Relaxed structures: P-6m2 MoC(11-20) on R-3m B(10-11)

3 cells of MoC(11-20) on 2 of B(10-11), with [1-100] along [1-10-1]; the film is strained by +2.3% and −1.2% in the plane and −0.4% along its normal. The learned potential PET-MAD placed the film on the substrate, for up to three pairs of terminations. DFT then relaxed up to 6 Å on each side of the interface, with the rest of the substrate held and the rest of the film rigid, and the same atoms of each slab alone.

The interface (96 B, 24 C and 24 Mo atoms), relaxed in r2SCAN+rVV10:
144
Lattice="2.448 4.4025 0 -7.344 4.4025 0 0 0 40.32" pbc="T T F"
B -4.895 5.48 7.109
B 0.001 5.48 7.109
B -2.446 2.673 7.157
B -4.894 7.075 7.157
B -0.899 1.881 7.546
B 0.896 1.88 7.545
B -3.347 6.283 7.546
B -1.552 6.282 7.545
B -5.786 4.809 8.404
B -4.008 4.809 8.405
B -0.89 4.809 8.404
B 0.888 4.809 8.405
B -3.322 3.313 8.47
B -1.572 3.313 8.471
B 1.574 3.313 8.47
B -4.02 7.715 8.471
B -1.005 1.838 9.337
B 1.007 1.838 9.336
B -3.453 6.241 9.337
B -1.441 6.24 9.336
B -4.896 5.313 9.82
B 0 5.313 9.82
B -2.448 2.693 9.907
B -4.896 7.095 9.907
B 0.001 2.365 10.943
B -2.447 6.767 10.943
B -4.896 4.169 11.036
B 0 4.169 11.036
B -3.453 3.222 11.519
B -1.443 3.222 11.519
B 1.443 3.222 11.519
B -3.891 7.624 11.519
B -0.871 1.752 12.366
B 0.871 1.753 12.366
B -5.767 4.649 12.446
B -4.025 4.649 12.446
B -0.871 4.649 12.446
B 0.871 4.649 12.446
B -3.319 6.155 12.366
B -1.577 6.155 12.366
B -3.453 3.18 13.293
B -1.443 3.18 13.293
B 1.443 3.18 13.293
B -3.891 7.583 13.293
B 0 2.237 13.795
B -2.448 6.639 13.795
B -4.896 4.024 13.887
B 0 4.024 13.887
B -2.448 3.739 14.941
B -4.896 8.141 14.941
B 0 1.123 15.033
B -2.448 5.526 15.033
B -5.901 4.583 15.535
B -3.891 4.583 15.535
B -1.005 4.583 15.535
B 1.005 4.583 15.535
B -3.319 3.114 16.382
B -1.577 3.114 16.382
B 1.577 3.114 16.382
B -4.025 7.516 16.382
B -0.871 1.608 16.462
B 0.871 1.608 16.462
B -3.319 6.01 16.462
B -1.577 6.01 16.462
B -5.901 4.541 17.309
B -3.891 4.541 17.309
B -1.005 4.541 17.309
B 1.005 4.541 17.309
B -2.437 3.599 17.801
B -4.907 8.001 17.814
B 0.002 0.972 17.907
B -2.452 5.395 17.895
B 0.024 5.085 18.943
B -2.408 2.466 19.018
B -4.919 5.113 18.977
B -4.93 6.905 19.067
B -1.437 5.966 19.439
B -3.472 5.961 19.514
B -0.987 1.519 19.611
B -6.344 5.941 19.636
B -0.928 4.495 20.331
B -3.337 2.987 20.368
B -5.704 4.474 20.446
B -3.992 4.491 20.383
B 0.797 4.455 20.438
B -1.602 2.982 20.459
B 1.581 2.971 20.54
B -4.009 7.388 20.468
B -1.605 5.946 21.17
B -3.344 5.926 21.275
B -1.161 1.505 21.389
B -6.174 5.869 21.447
B -0.28 5.047 21.778
B -2.497 2.527 21.901
B -4.704 4.997 21.907
B -4.755 6.745 21.936
C -0.004 1.198 22.436
C -2.363 2.98 23.418
C -4.759 4.384 23.415
Mo -1.877 6.642 23.409
Mo -4.303 8.261 23.452
Mo 0.759 5.318 23.559
Mo -0.662 3.138 24.815
C 1.421 3.758 24.836
Mo -3.098 4.509 24.823
Mo -5.497 6.013 24.816
C -1.086 5.282 24.87
C -3.484 6.662 24.862
C 0.196 1.619 26.218
C -2.254 3.076 26.272
C -4.722 4.549 26.263
Mo 0.593 5.282 26.3
Mo -1.867 6.716 26.285
Mo -4.295 8.196 26.271
Mo -0.63 3.07 27.707
C 1.413 3.801 27.717
Mo -3.086 4.535 27.71
C -1.044 5.27 27.724
Mo -5.533 6.001 27.703
C -3.493 6.731 27.722
C 0.182 1.603 29.158
C -2.266 3.07 29.158
C -4.714 4.538 29.158
Mo 0.592 5.27 29.167
Mo -1.856 6.737 29.167
Mo -4.304 8.205 29.167
Mo -0.637 3.069 30.599
C 1.411 3.806 30.596
Mo -3.085 4.537 30.599
C -1.037 5.274 30.596
Mo -5.533 6.004 30.599
C -3.485 6.741 30.596
C 0.159 1.581 32.063
C -2.289 3.049 32.063
C -4.737 4.516 32.063
Mo 0.585 5.255 32.062
Mo -1.863 6.722 32.062
Mo -4.311 8.19 32.062
C 1.326 3.657 33.295
C -1.122 5.125 33.295
C -3.57 6.592 33.295
Mo -0.617 3.151 33.401
Mo -3.065 4.618 33.401
Mo -5.513 6.086 33.401

The strained slab of P-6m2 MoC(11-20) alone (24 C and 24 Mo atoms), relaxed in r2SCAN+rVV10:
48
Lattice="2.448 4.4025 0 -7.344 4.4025 0 0 0 23.04" pbc="T T F"
Mo -1.449 0.869 6.563
C 0.507 1.377 6.642
Mo -3.896 2.337 6.563
C -1.941 2.844 6.642
Mo -6.345 3.804 6.563
C -4.389 4.312 6.641
Mo -0.245 2.98 7.911
C 1.779 3.708 7.91
Mo -2.693 4.448 7.911
C -0.669 5.176 7.91
Mo -5.141 5.915 7.911
C -3.117 6.643 7.91
C 0.573 1.516 9.359
C -1.875 2.984 9.359
C -4.323 4.451 9.359
Mo 0.975 5.186 9.359
Mo -1.473 6.654 9.359
Mo -3.921 8.121 9.359
Mo -0.243 2.988 10.797
C 1.794 3.719 10.805
Mo -2.691 4.456 10.797
C -0.654 5.186 10.805
Mo -5.139 5.923 10.797
C -3.102 6.654 10.805
C 0.57 1.522 12.245
C -1.878 2.989 12.245
C -4.326 4.457 12.245
Mo 0.981 5.189 12.254
Mo -1.467 6.656 12.254
Mo -3.915 8.124 12.254
Mo -0.248 2.988 13.686
C 1.799 3.725 13.683
Mo -2.696 4.455 13.686
C -0.649 5.193 13.683
Mo -5.144 5.923 13.686
C -3.097 6.66 13.683
C 0.548 1.5 15.15
C -1.9 2.968 15.15
C -4.348 4.436 15.15
Mo 0.973 5.173 15.149
Mo -1.475 6.641 15.149
Mo -3.923 8.108 15.149
C 1.715 3.576 16.382
C -0.733 5.044 16.382
C -3.181 6.511 16.382
Mo -0.228 3.07 16.488
Mo -2.676 4.537 16.488
Mo -5.124 6.005 16.488
